Relaxed point defects in Cu2HgSnSe4 (I-42m)

Each is one defect in a periodic cell, named by the atoms that it adds and removes. Nearby atoms may have rearranged, and its site needn't be the most stable one. Unless it was free, the lattice is the bulk crystal's, which may come from another functional.

One interstitial H atom (Cu12HHg6Se24Sn6, charge +1), loosely relaxed in r2SCAN:
49
Lattice="2.9321 -8.7962 -5.7412 2.9321 8.7962 -5.7412 8.7962 -2.9321 5.7412" pbc="T T T"
Cu 5.867 -2.963 -8.601
H 6.514 2.086 -7.915
Se 7.296 -4.456 -7.366
Se 4.447 -1.442 -7.396
Se 10.312 -1.442 -7.375
Se 4.401 4.463 -7.327
Se 7.543 1.229 -7.154
Sn 5.861 -5.878 -5.759
Hg 8.805 -2.954 -5.75
Sn 5.778 -0.091 -5.653
Se 13.129 -1.441 -4.151
Se 7.299 -7.281 -4.137
Se 4.493 -4.387 -4.14
Se 10.32 -4.438 -4.115
Se 7.31 -1.438 -4.094
Se 4.437 1.442 -4.093
Se 10.314 1.411 -4.094
Se 7.251 4.46 -4.079
Se 4.421 7.266 -4.128
Cu 2.646 -5.514 -3.25
Cu 5.934 -8.871 -2.98
Cu 8.813 -5.88 -2.897
Cu 2.927 0.007 -2.875
Cu 8.797 -0.008 -2.851
Cu 8.803 5.854 -2.866
Cu 5.896 -2.92 -2.816
Cu 11.731 -2.947 -2.847
Cu 5.865 2.913 -2.837
Se 1.506 1.514 -1.652
Se 10.219 -7.388 -1.648
Se 7.421 -4.355 -1.65
Se 4.363 -1.502 -1.637
Se 10.232 -1.517 -1.635
Se 7.39 1.51 -1.629
Se 10.222 4.351 -1.631
Sn 8.777 -8.784 -0.023
Hg 11.681 -5.849 -0.032
Sn 2.945 -2.911 -0.009
Sn 8.81 -2.914 0.008
Hg 0.028 -0.004 -0.04
Hg 5.889 0.001 -0.016
Hg 11.683 -0.017 0.019
Sn 8.805 2.936 0.002
Hg 6.016 -5.65 0.149
Se 10.222 -4.349 1.63
Se 7.369 -1.515 1.628
Se 10.213 1.513 1.637
Cu 8.791 -5.853 2.873
Cu 8.794 -0.007 2.862

One interstitial H atom (Cu12HHg6Se24Sn6, charge -1), loosely relaxed in r2SCAN:
49
Lattice="2.9321 -8.7962 -5.7412 2.9321 8.7962 -5.7412 8.7962 -2.9321 5.7412" pbc="T T T"
Cu 5.781 -2.934 -8.618
Se 7.703 1.833 -7.751
Se 7.229 -4.44 -7.391
Se 10.245 -1.479 -7.356
Se 4.426 -1.402 -7.366
Se 4.381 4.387 -7.327
Sn 5.803 -5.881 -5.805
Sn 11.679 -0.025 -5.763
Sn 5.984 0.177 -5.84
Hg 8.63 -2.882 -5.673
Hg 14.609 -2.929 -5.715
Sn 5.805 5.83 -5.722
Hg 2.943 2.818 -5.63
Hg 8.824 2.974 -5.591
Se 7.356 -7.348 -4.313
Se 4.336 -4.364 -4.301
Se 10.26 -4.422 -4.144
Se 7.134 -1.476 -4.06
Se 13.104 -1.413 -4.098
Se 10.263 1.337 -4.076
Se 7.203 4.409 -4.06
Se 4.394 7.275 -4.099
Se 4.358 1.306 -4.031
Cu 5.945 -8.865 -2.988
Cu 8.733 -5.879 -2.964
Cu 2.862 -5.765 -2.958
Cu 5.778 -3.06 -2.876
Cu 11.71 -2.954 -2.855
Cu 8.733 -0.127 -2.905
Cu 5.75 2.873 -2.861
H 5.687 -6.018 -2.76
Cu 2.822 -0.094 -2.842
Cu 11.662 2.862 -2.83
Cu 8.75 5.818 -2.841
Se 10.122 -7.403 -1.677
Se 4.29 -1.6 -1.653
Se 1.417 1.477 -1.652
Se 7.382 1.5 -1.712
Se 7.377 -4.375 -1.618
Se 10.212 -1.531 -1.609
Se 10.188 4.318 -1.601
Hg 11.631 -5.755 -0.17
Hg 5.926 -0.083 -0.164
Sn 8.779 -2.948 -0.005
Sn 8.725 2.908 0.003
Se 10.124 -4.428 1.632
Se 7.311 -1.556 1.606
Se 10.161 1.492 1.61
Cu 8.723 -0.015 2.841

One interstitial Na atom (Cu12Hg6NaSe24Sn6, charge -1), relaxed in r2SCAN:
49
Lattice="2.9321 -8.7962 -5.7412 2.9321 8.7962 -5.7412 8.7962 -2.9321 5.7412" pbc="T T T"
Cu 5.919 -2.903 -8.575
Cu 8.749 -0.002 -8.608
Cu 5.855 2.889 -8.634
Se 4.458 -1.388 -7.387
Se 10.262 -1.408 -7.379
Se 7.269 1.415 -7.359
Se 4.442 4.432 -7.43
Se 7.33 -4.406 -7.306
Hg 2.99 -2.929 -5.806
Sn 5.881 -5.845 -5.738
Hg 8.838 -2.904 -5.678
Sn 5.861 0.001 -5.706
Sn 11.707 -0.014 -5.73
Hg 8.738 2.938 -5.712
Sn 5.806 5.885 -5.75
Hg 3.078 3.039 -5.641
Se 7.246 -7.304 -4.093
Se 4.419 -4.465 -4.125
Se 13.138 -1.453 -4.122
Se 7.253 -1.439 -4.079
Se 4.424 1.396 -4.075
Se 10.269 1.409 -4.114
Se 7.221 4.467 -4.128
Se 4.4 7.316 -4.126
Se 10.117 -4.337 -3.92
Cu 5.85 -2.98 -2.873
Cu 11.711 -2.912 -2.867
Cu 2.916 -0.052 -2.872
Cu 8.733 0.028 -2.894
Cu 5.804 2.976 -2.898
Cu 8.747 -5.941 -2.811
Se 10.301 4.485 -1.887
Se 10.227 -7.417 -1.623
Se 7.323 -4.4 -1.607
Se 4.345 -1.553 -1.642
Se 10.231 -1.495 -1.567
Se 1.56 1.461 -1.577
Se 7.378 1.664 -1.645
Hg 5.755 0.146 -0.143
Hg 11.647 5.824 -0.075
Sn 8.79 -3.029 0.007
Na 8.806 0.161 0.034
Sn 8.927 3.265 0.124
Se 10.262 -4.416 1.59
Se 7.315 -1.508 1.561
Se 10.321 1.433 1.821
Cu 8.796 -5.903 2.818
Cu 5.773 -2.882 2.828
Cu 8.798 -0.1 2.969

One interstitial Na atom (Cu24Hg12NaSe48Sn12, charge +1), relaxed in r2SCAN:
97
Lattice="-8.7962 -8.7962 -5.7412 8.7962 -8.7962 -5.7412 5.8641 -5.8641 11.4823" pbc="T T T"
Cu -0.008 -14.661 -8.623
Se 1.403 -16.201 -7.402
Se -1.419 -13.151 -7.378
Se 4.426 -13.065 -7.38
Hg 2.753 -14.644 -5.757
Sn -0.012 -11.719 -5.755
Hg -2.919 -14.655 -5.74
Na 5.856 -14.658 -5.741
Sn -5.844 -11.718 -5.741
Sn 5.862 -11.545 -5.746
Se 4.412 -16.254 -4.118
Se 1.401 -13.124 -4.083
Se 7.293 -13.074 -4.11
Se -1.431 -10.319 -4.119
Se 4.404 -10.247 -4.085
Se -4.447 -7.288 -4.104
Se 1.413 -7.274 -4.104
Se 7.274 -7.285 -4.11
Cu -0.007 -14.668 -2.865
Cu -2.932 -11.758 -2.894
Cu 2.935 -11.72 -2.861
Cu -5.864 -8.811 -2.884
Cu 0.026 -8.83 -2.904
Cu -2.924 -5.867 -2.92
Cu 2.934 -5.859 -2.877
Cu 2.895 -17.634 -2.84
Cu 5.852 -14.68 -2.83
Cu 8.82 -11.7 -2.839
Cu 5.859 -8.774 -2.849
Se -4.381 -10.275 -1.666
Se 1.525 -4.32 -1.657
Se 4.354 -19.121 -1.623
Se 1.506 -16.085 -1.63
Se 7.381 -16.094 -1.636
Se -1.511 -13.242 -1.631
Se 4.347 -13.242 -1.633
Se 1.515 -10.221 -1.621
Se 7.367 -10.209 -1.625
Se -1.489 -7.452 -1.623
Se 4.346 -7.357 -1.618
Hg 5.884 -23.414 0.015
Hg 5.85 -17.587 -0.007
Sn 2.935 -14.673 -0.005
Sn 8.783 -14.656 -0.008
Hg 0.03 -11.771 -0.007
Hg 5.859 -11.732 -0.002
Hg 11.697 -11.75 0.01
Sn -2.931 -8.975 0.002
Sn 2.951 -8.807 0
Sn 8.782 -8.803 0.011
Hg 0.175 -5.856 0.012
Se 7.363 -19.106 1.621
Se -1.502 -16.071 1.626
Se 4.352 -16.088 1.627
Se 10.212 -16.067 1.616
Se 1.529 -13.253 1.634
Se -4.35 -13.23 1.619
Se 7.362 -13.246 1.624
Se 4.358 -10.225 1.636
Se 10.199 -10.234 1.63
Se 7.371 -7.378 1.635
Se 4.343 -4.374 1.624
Se 1.51 -1.513 1.62
Se -1.479 -10.28 1.664
Se 1.524 -7.412 1.662
Cu 8.758 -17.558 2.827
Cu 11.72 -14.637 2.845
Cu 2.933 -17.595 2.865
Cu 0.015 -14.664 2.868
Cu 5.852 -14.659 2.863
Cu -2.931 -11.756 2.896
Cu 2.939 -11.733 2.872
Cu 8.777 -11.739 2.869
Cu 0.004 -8.823 2.89
Cu 5.865 -8.802 2.873
Cu 2.936 -5.873 2.882
Se 1.433 -16.17 4.108
Se 7.275 -16.16 4.108
Se -1.395 -13.155 4.116
Se 4.447 -13.148 4.113
Se 10.303 -13.146 4.102
Se 1.437 -10.317 4.121
Se 7.284 -10.31 4.114
Se 4.451 -7.29 4.114
Se 1.416 -4.455 4.104
Hg 2.935 -14.648 5.738
Hg 8.762 -14.62 5.72
Sn 0.005 -11.722 5.748
Sn 5.861 -11.724 5.74
Sn 11.718 -11.732 5.74
Hg 2.932 -8.784 5.745
Hg 8.792 -8.802 5.74
Sn 5.865 -5.864 5.739
Se 4.447 -10.298 7.373
Se 10.307 -10.307 7.369
Cu 5.867 -8.775 8.595
Se 4.384 -7.312 9.816

One interstitial Mg atom (Cu12Hg6MgSe24Sn6, charge +2), relaxed in r2SCAN:
49
Lattice="2.9321 -8.7962 -5.7412 2.9321 8.7962 -5.7412 8.7962 -2.9321 5.7412" pbc="T T T"
Cu 5.907 -2.888 -8.566
Cu 5.861 2.919 -8.612
Se 7.308 -4.431 -7.378
Se 4.423 -1.429 -7.36
Se 10.298 -1.392 -7.41
Se 7.262 1.398 -7.384
Se 4.453 4.457 -7.411
Hg 2.973 -8.703 -5.751
Sn 5.853 -5.826 -5.766
Hg 2.959 -2.997 -5.778
Hg 8.776 -2.844 -5.786
Sn 5.884 -0.034 -5.741
Hg 3.272 2.908 -5.705
Hg 8.747 2.853 -5.731
Sn 5.846 5.852 -5.714
Se 7.249 -7.247 -4.097
Se 4.435 -4.462 -4.111
Se 10.231 -4.348 -4.068
Se 7.287 -1.427 -4.078
Se 13.149 -1.405 -4.118
Se 10.305 1.403 -4.113
Se 7.309 4.437 -4.119
Se 4.422 7.307 -4.134
Se 4.485 1.341 -4.03
Cu 5.837 -8.789 -2.894
Cu 8.807 -5.882 -2.874
Cu 5.883 -2.983 -2.903
Cu 11.789 -2.944 -2.913
Cu 8.82 -0.026 -2.869
Cu 11.708 2.91 -2.887
Cu 5.843 2.967 -2.911
Cu 2.913 -0.049 -2.825
Cu 8.752 5.863 -2.838
Se 10.219 -7.393 -1.651
Se 7.322 -4.445 -1.665
Se 4.345 -1.6 -1.674
Se 1.534 1.537 -1.676
Se 10.292 4.439 -1.69
Se 10.21 -1.551 -1.506
Se 7.425 1.561 -1.54
Hg 5.552 0.045 -0.062
Sn 8.79 -8.802 -0.015
Sn 8.783 -3.192 0.009
Mg 8.818 0.018 0.003
Sn 8.802 3.231 0.003
Se 7.386 -1.528 1.508
Se 10.202 1.584 1.533
Se 10.268 -4.435 1.662
Cu 8.796 0.004 2.843

One interstitial Mg atom (Cu12Hg6MgSe24Sn6), relaxed in r2SCAN:
49
Lattice="2.9321 -8.7962 -5.7412 2.9321 8.7962 -5.7412 8.7962 -2.9321 5.7412" pbc="T T T"
Cu 5.886 -2.996 -8.651
Cu 8.771 -0.047 -8.613
Cu 5.809 2.842 -8.592
Se 4.528 -1.393 -7.458
Se 7.305 1.4 -7.358
Se 4.371 4.332 -7.356
Se 7.315 -4.436 -7.344
Se 10.216 -1.481 -7.316
Hg 3.182 -2.859 -5.766
Sn 5.908 -5.863 -5.735
Sn 11.653 -0.08 -5.696
Sn 5.873 0.002 -5.719
Hg 8.74 2.902 -5.665
Sn 5.777 5.782 -5.743
Hg 8.747 -3.016 -5.582
Se 4.403 7.279 -4.155
Se 7.315 -7.349 -4.113
Se 4.426 -4.537 -4.102
Se 13.116 -1.515 -4.121
Se 10.274 1.38 -4.071
Se 4.509 1.471 -4.085
Se 7.258 4.469 -4.083
Se 10.198 -4.542 -3.976
Se 7.284 -1.377 -4.038
Cu 2.922 0.037 -2.986
Cu 5.875 -2.989 -2.93
Cu 11.665 -2.984 -2.845
Cu 8.685 -5.907 -2.669
Cu 8.755 0.049 -2.702
Cu 5.941 2.925 -2.738
Se 4.204 -1.662 -1.765
Se 10.189 -1.542 -1.593
Se 1.593 1.475 -1.587
Se 10.218 -7.397 -1.49
Se 7.29 -4.338 -1.522
Se 7.483 1.647 -1.388
Hg 5.64 -0.115 -0.335
Sn 9.258 3.526 -0.183
Hg 11.651 5.808 -0.112
Sn 8.777 -2.928 0.062
Hg 11.609 -0.05 0.108
Mg 7.398 1.54 1.345
Se 10.338 -4.415 1.494
Se 7.306 -1.293 1.519
Se 10.139 1.501 1.67
Cu 8.91 -5.972 2.762
Cu 5.779 -2.772 2.787
Cu 8.832 -0.046 3.027
Se 7.647 -4.081 3.455

One interstitial Mg atom (Cu12Hg6MgSe24Sn6, charge +1, atomic moments summing to 0.7 μB), relaxed in r2SCAN:
49
Lattice="2.9321 -8.7962 -5.7412 2.9321 8.7962 -5.7412 8.7962 -2.9321 5.7412" pbc="T T T"
Cu 5.909 -2.902 -8.56
Cu 8.75 -0.028 -8.64
Cu 5.863 2.884 -8.624
Se 4.429 -1.417 -7.377
Se 10.276 -1.417 -7.4
Se 7.267 1.381 -7.378
Se 4.46 4.428 -7.428
Se 7.323 -4.422 -7.349
Sn 5.872 -5.839 -5.759
Hg 2.982 -3.008 -5.813
Sn 11.714 -0.038 -5.751
Hg 8.816 -2.886 -5.713
Sn 5.877 -0.037 -5.734
Hg 8.728 2.864 -5.72
Sn 5.828 5.85 -5.732
Hg 3.231 2.989 -5.63
Se 7.238 -7.291 -4.094
Se 4.432 -4.479 -4.119
Se 7.276 -1.424 -4.077
Se 13.147 -1.445 -4.124
Se 10.3 1.393 -4.12
Se 7.29 4.453 -4.121
Se 4.397 7.292 -4.149
Se 4.496 1.358 -4.04
Se 10.132 -4.322 -3.926
Cu 5.874 -2.985 -2.91
Cu 11.744 -2.923 -2.885
Cu 2.936 -0.051 -2.85
Cu 8.787 0.004 -2.863
Cu 5.845 2.981 -2.897
Cu 8.747 5.899 -2.875
Cu 8.752 -5.935 -2.816
Se 10.354 4.481 -1.86
Se 4.343 -1.602 -1.668
Se 10.221 -7.431 -1.649
Se 7.295 -4.441 -1.635
Se 1.561 1.505 -1.645
Se 10.201 -1.5 -1.48
Se 7.434 1.591 -1.541
Hg 5.6 0.104 -0.137
Sn 8.792 -3.162 -0.002
Mg 8.811 0.094 0.011
Sn 8.86 3.359 0.054
Se 7.391 -1.503 1.48
Se 10.308 -4.433 1.608
Se 10.235 1.514 1.61
Cu 8.825 -5.911 2.796
Cu 8.816 -0.049 2.875
Hg 8.779 -2.901 5.67

One interstitial N atom (Cu12Hg6NSe24Sn6, charge -3), loosely relaxed in r2SCAN:
49
Lattice="2.9321 -8.7962 -5.7412 2.9321 8.7962 -5.7412 8.7962 -2.9321 5.7412" pbc="T T T"
Cu 8.425 0.163 -8.781
Cu 5.867 -2.934 -8.578
Se 10.188 -1.319 -8.137
Se 7.369 -4.344 -7.306
Se 4.479 -1.403 -7.293
Se 7.247 1.551 -7.323
Se 4.527 4.644 -7.199
Hg 9.241 -2.631 -5.95
Sn 5.905 -5.756 -5.741
Sn 11.394 -0.204 -5.666
Sn 5.915 0.045 -5.677
Hg 3.035 3.049 -5.736
Se 7.163 3.888 -4.256
Se 4.119 7.398 -4.261
Se 7.202 -7.155 -4.076
Se 4.478 -4.366 -4.096
Se 10.329 -4.401 -4.098
Se 7.41 -1.386 -4.138
Se 4.382 1.389 -4.076
Se 13.199 -1.275 -4.027
Se 10.407 1.506 -3.882
Cu 5.961 -2.882 -2.918
Cu 11.829 -2.92 -2.903
Cu 8.866 -5.873 -2.84
Cu 2.899 -5.655 -2.78
Cu 2.904 -0.043 -2.831
Cu 8.796 0.078 -2.785
Cu 5.768 2.757 -2.655
Cu 11.785 3.074 -2.661
Se 10.035 4.452 -1.775
Se 4.369 -1.548 -1.673
Se 7.461 -4.295 -1.624
Se 10.325 -1.47 -1.626
Se 1.575 1.536 -1.571
Se 10.119 -7.452 -1.509
Se 7.309 1.394 -1.378
Hg 11.425 -11.557 -0.143
Hg 11.717 -5.939 -0.082
Hg 6.173 -6.005 -0.012
Sn 8.971 -2.937 -0.008
Sn 8.837 2.953 0.04
Hg 5.734 -0.182 0.214
Sn 3.13 -2.753 0.349
Se 10.285 -4.416 1.631
N 4.623 -1.91 1.616
Se 7.663 -1.581 1.669
Se 10.231 1.48 1.695
Cu 5.937 -3.271 2.115
Cu 8.82 0.068 3.022

One interstitial N atom (Cu12Hg6NSe24Sn6, charge -1), loosely relaxed in r2SCAN:
49
Lattice="2.9321 -8.7962 -5.7412 2.9321 8.7962 -5.7412 8.7962 -2.9321 5.7412" pbc="T T T"
Cu 6.028 -2.788 -8.538
Se 4.544 4.539 -7.542
Se 4.477 -1.421 -7.383
Se 7.428 -4.391 -7.28
Se 10.289 -1.403 -7.327
Se 7.287 1.43 -7.343
Hg 3.175 2.98 -5.935
Sn 5.851 -5.829 -5.818
Sn 5.905 -0.043 -5.708
Sn 11.678 0.021 -5.658
Hg 8.907 -2.913 -5.605
Se 4.444 -4.42 -4.16
Se 7.242 -7.23 -4.128
Se 7.301 -1.446 -4.067
Se 13.127 -1.437 -4.1
Se 4.421 1.314 -4.15
Se 7.2 4.41 -4.111
Se 4.489 7.393 -4.142
Se 10.29 -4.454 -4.001
Se 10.229 1.433 -4.045
Se 2.151 4.14 -3.857
Cu 2.979 -5.903 -2.947
Cu 5.78 -2.88 -2.858
Cu 5.76 2.896 -2.94
Cu 11.642 2.985 -2.86
Cu 5.892 -8.753 -2.836
Cu 8.679 -5.808 -2.827
Cu 11.715 -2.915 -2.822
Cu 8.729 0.02 -2.781
Cu 2.791 0.063 -2.826
Cu 8.651 5.666 -2.659
Se 1.386 1.661 -1.719
Se 10.084 -7.306 -1.556
Se 7.298 -4.278 -1.598
Se 4.283 -1.45 -1.632
Se 10.224 -1.467 -1.594
Se 7.229 1.513 -1.645
Se 10.165 4.248 -1.453
Hg 0.065 0.09 -0.106
Hg 5.874 -5.833 0.023
Hg 11.718 -5.81 -0.004
Sn 2.911 -2.901 -0.004
Sn 8.743 -2.843 0.027
Hg 5.829 -0.001 0.035
Sn 8.647 2.788 0.097
N 9.228 1.213 1.22
Se 10.141 -4.322 1.619
Se 7.116 -1.695 1.686
Cu 8.124 0.275 2.439

One interstitial N atom (Cu12Hg6NSe24Sn6, charge +1, atomic moments summing to 1.6 μB), relaxed in r2SCAN:
49
Lattice="2.9321 -8.7962 -5.7412 2.9321 8.7962 -5.7412 8.7962 -2.9321 5.7412" pbc="T T T"
Cu 6.076 -2.778 -8.46
Se 4.458 4.468 -7.473
Se 4.418 -1.415 -7.388
Se 10.305 -1.415 -7.402
Se 7.279 1.417 -7.379
Se 7.383 -4.457 -7.287
Hg 3.208 2.664 -6.056
Sn 5.803 -5.868 -5.789
Sn 5.906 -0.051 -5.76
Sn 5.837 5.847 -5.753
Hg 8.872 -2.851 -5.692
Sn 11.702 0.003 -5.749
Hg 8.774 2.935 -5.741
Se 7.245 -7.283 -4.177
Se 4.414 -4.447 -4.151
Se 4.462 7.372 -4.18
Se 10.241 -4.446 -4.066
Se 7.259 -1.464 -4.105
Se 13.114 -1.429 -4.122
Se 4.411 1.299 -4.141
Se 10.26 1.4 -4.124
Se 7.234 4.421 -4.114
Se 2.178 4.256 -3.973
Cu 5.758 2.903 -2.969
Cu 5.869 -8.767 -2.88
Cu 2.935 -5.896 -2.914
Cu 8.699 -5.869 -2.881
Cu 5.799 -2.941 -2.884
Cu 11.686 -2.927 -2.883
Cu 2.814 -0.015 -2.859
Cu 8.718 0.018 -2.893
Cu 11.657 2.924 -2.897
Cu 8.759 5.759 -2.8
Se 10.156 -7.346 -1.65
Se 4.282 -1.524 -1.662
Se 10.138 -1.524 -1.664
Se 1.389 1.542 -1.693
Se 7.229 1.469 -1.7
Se 7.302 -4.354 -1.645
Se 10.148 4.22 -1.544
Hg 11.641 5.874 -0.065
Hg 11.706 -5.876 -0.024
Sn 8.739 -2.96 -0.008
Hg 5.799 -0.061 -0.024
Sn 8.54 2.868 -0.008
N 9.249 1.409 1.307
Se 10.159 -4.382 1.604
Se 7.276 -1.589 1.627
Cu 8.701 0.116 2.638

One interstitial N atom (Cu12Hg6NSe24Sn6, charge -2, atomic moments summing to 0.8 μB), loosely relaxed in r2SCAN:
49
Lattice="2.9321 -8.7962 -5.7412 2.9321 8.7962 -5.7412 8.7962 -2.9321 5.7412" pbc="T T T"
Cu 5.859 -2.937 -8.577
Se 10.17 -1.351 -8.103
Se 7.352 -4.352 -7.322
Se 4.46 -1.416 -7.3
Se 7.258 1.514 -7.318
Se 4.555 4.613 -7.195
Hg 9.157 -2.646 -5.93
Hg 3.024 3.037 -5.758
Sn 5.9 -5.76 -5.737
Sn 11.436 -0.232 -5.657
Sn 5.889 0.027 -5.69
Se 4.154 7.36 -4.265
Se 7.212 3.921 -4.219
Se 7.231 -7.166 -4.084
Se 4.485 -4.366 -4.093
Se 10.323 -4.38 -4.102
Se 7.389 -1.373 -4.13
Se 4.39 1.397 -4.089
Se 13.23 -1.293 -4.009
Se 10.423 1.498 -3.909
Cu 5.499 -8.63 -3.086
Cu 5.942 -2.867 -2.908
Cu 11.821 -2.907 -2.887
Cu 8.862 -5.863 -2.83
Cu 2.941 -5.674 -2.772
Cu 2.909 -0.025 -2.831
Cu 8.817 0.077 -2.807
Cu 5.772 2.775 -2.678
Se 4.36 -1.531 -1.653
Se 10.112 4.421 -1.715
Se 7.445 -4.295 -1.623
Se 10.308 -1.471 -1.632
Se 1.568 1.57 -1.606
Se 10.117 -7.461 -1.519
Se 7.309 1.394 -1.432
Hg 11.509 -11.525 -0.111
Hg 11.692 -5.955 -0.067
Hg 6.166 -6.026 -0.037
Sn 8.954 -2.934 -0.008
Sn 8.765 2.959 0.009
Hg 5.753 -0.177 0.199
Sn 3.139 -2.784 0.327
Se 10.286 -4.398 1.631
N 4.59 -1.899 1.633
Se 10.213 1.543 1.629
Se 7.638 -1.559 1.667
Cu 5.853 -3.215 2.343
Cu 8.897 -5.766 3.048
Cu 8.825 0.099 2.967

One interstitial N atom (Cu12Hg6NSe24Sn6, atomic moments summing to 0.8 μB), loosely relaxed in r2SCAN:
49
Lattice="2.9321 -8.7962 -5.7412 2.9321 8.7962 -5.7412 8.7962 -2.9321 5.7412" pbc="T T T"
Cu 6.084 -2.778 -8.518
Se 4.518 4.513 -7.483
Se 4.461 -1.436 -7.382
Se 7.286 1.438 -7.356
Se 7.401 -4.425 -7.276
Se 10.288 -1.414 -7.332
Hg 3.169 2.848 -5.985
Sn 5.828 -5.855 -5.798
Hg 2.945 -2.921 -5.75
Sn 5.899 -0.033 -5.736
Sn 11.676 0 -5.67
Hg 8.791 2.95 -5.709
Sn 5.851 5.886 -5.72
Hg 8.856 -2.883 -5.628
Se 7.263 -7.226 -4.133
Se 4.444 -4.429 -4.141
Se 7.278 -1.423 -4.067
Se 13.12 -1.434 -4.093
Se 4.401 1.311 -4.142
Se 10.254 1.428 -4.059
Se 7.21 4.403 -4.088
Se 4.517 7.415 -4.13
Se 10.271 -4.444 -4.026
Se 2.177 4.163 -3.863
Cu 2.955 -5.885 -2.927
Cu 5.779 -2.876 -2.854
Cu 5.742 2.885 -2.936
Cu 5.921 -8.725 -2.831
Cu 8.673 -5.787 -2.827
Cu 11.719 -2.936 -2.836
Cu 2.784 0.045 -2.802
Cu 8.742 0.029 -2.806
Cu 8.675 5.684 -2.669
Se 1.386 1.633 -1.698
Se 10.062 -7.299 -1.558
Se 7.282 -4.286 -1.601
Se 4.275 -1.469 -1.632
Se 10.188 -1.503 -1.616
Se 7.249 1.506 -1.64
Se 10.204 4.254 -1.489
Hg 0.049 0.09 -0.071
Sn 8.743 -2.892 0.029
Hg 5.803 -0.009 0.012
Sn 8.631 2.873 0.047
N 9.242 1.408 1.371
Se 10.175 -4.342 1.606
Se 7.142 -1.681 1.67
Cu 8.108 0.32 2.384
Cu 8.76 -5.831 2.861

One interstitial B atom (BCu12Hg6Se24Sn6, charge +3), loosely relaxed in r2SCAN:
49
Lattice="2.9321 -8.7962 -5.7412 2.9321 8.7962 -5.7412 8.7962 -2.9321 5.7412" pbc="T T T"
Cu 5.995 -2.789 -8.471
Se 10.256 -1.332 -7.455
Se 7.248 1.439 -7.405
Se 4.428 4.425 -7.403
Se 7.371 -4.354 -7.3
Se 4.463 -1.399 -7.28
Sn 5.777 -5.748 -5.829
Hg 8.833 2.794 -5.793
Hg 8.919 -2.807 -5.705
Sn 5.953 0.002 -5.709
Sn 5.821 5.832 -5.727
Hg 3.389 3.008 -5.506
Se 13.222 -1.356 -4.165
Se 7.307 4.363 -4.188
Se 4.437 7.359 -4.176
Se 7.196 -7.094 -4.074
Se 4.411 -4.396 -4.138
Se 7.35 -1.418 -4.068
Se 10.333 1.377 -4.138
Se 10.317 -4.363 -4.045
Se 4.506 1.253 -3.954
Cu 12.133 -3.155 -3.208
Cu 5.53 3.2 -3.203
Cu 5.815 -8.717 -2.951
Cu 5.936 -2.992 -2.966
Cu 2.951 -5.817 -2.884
Cu 8.804 0.045 -2.905
Cu 8.892 -5.891 -2.815
Cu 2.861 -0.084 -2.767
Cu 11.666 2.861 -2.85
Cu 8.425 5.603 -2.539
Se 10.306 -7.485 -1.769
Se 1.495 1.591 -1.785
Se 7.374 -4.423 -1.686
Se 4.352 -1.673 -1.723
Se 10.242 4.403 -1.693
Se 9.934 -1.165 -1.013
Se 7.615 1.183 -1.047
Sn 8.831 -8.805 -0.079
Hg 11.691 -5.954 -0.116
Hg 0.052 0.109 -0.099
Hg 5.05 0.141 -0.126
Sn 8.826 -3.288 0.066
B 8.476 -0.282 0.089
Sn 8.956 3.12 0.129
Se 7.337 -1.443 1.277
Se 10.278 -4.519 1.715
Se 10.428 1.666 1.667
Cu 8.893 0.026 2.302

One interstitial B atom (BCu12Hg6Se24Sn6, charge +1), relaxed in r2SCAN:
49
Lattice="2.9321 -8.7962 -5.7412 2.9321 8.7962 -5.7412 8.7962 -2.9321 5.7412" pbc="T T T"
Cu 6.093 -2.867 -8.576
Se 4.556 -1.396 -7.461
Se 10.257 -1.384 -7.468
Se 4.467 4.523 -7.483
Se 7.334 1.503 -7.43
Hg 3.092 2.893 -5.913
Sn 5.819 -5.78 -5.81
Hg 8.875 -2.98 -5.825
Sn 5.969 0.04 -5.81
Sn 5.847 5.851 -5.739
Hg 3.103 -2.497 -5.591
Se 4.37 -4.374 -4.206
Se 7.334 -1.461 -4.222
Se 13.231 -1.374 -4.207
Se 4.44 1.338 -4.189
Se 10.385 1.433 -4.227
Se 4.498 7.382 -4.18
Se 7.256 -7.114 -4.123
Se 10.346 -4.366 -4.118
Se 7.257 4.398 -4.131
Cu 8.898 -0.051 -3.065
Cu 5.879 -8.698 -2.958
Cu 5.868 -2.927 -2.992
Cu 11.875 -2.915 -2.962
Cu 2.922 -0.133 -2.996
Cu 2.949 -5.826 -2.908
Cu 8.69 -5.58 -2.914
Cu 5.897 2.8 -2.929
Cu 11.584 2.967 -2.793
Cu 8.497 5.515 -2.44
Se 10.147 -7.307 -1.903
Se 10.319 -1.503 -1.753
Se 7.443 1.37 -1.773
Se 4.345 -1.588 -1.689
Se 4.458 4.282 -1.672
Se 7.309 -4.206 -1.588
Se 1.635 1.284 -1.492
Se 9.969 4.022 -1.428
Hg 5.482 0.333 -0.329
Sn 8.826 -8.833 -0.122
Sn 8.787 -2.708 -0.068
Hg 11.466 5.614 -0.104
Hg 5.895 -5.826 0.001
Sn 8.383 2.288 0.499
Se 10.019 -4.315 1.589
Se 10.623 1.485 1.622
Se 7.406 -1.328 1.875
B 7.674 0.665 2.048
Cu 9.415 -0.2 2.727
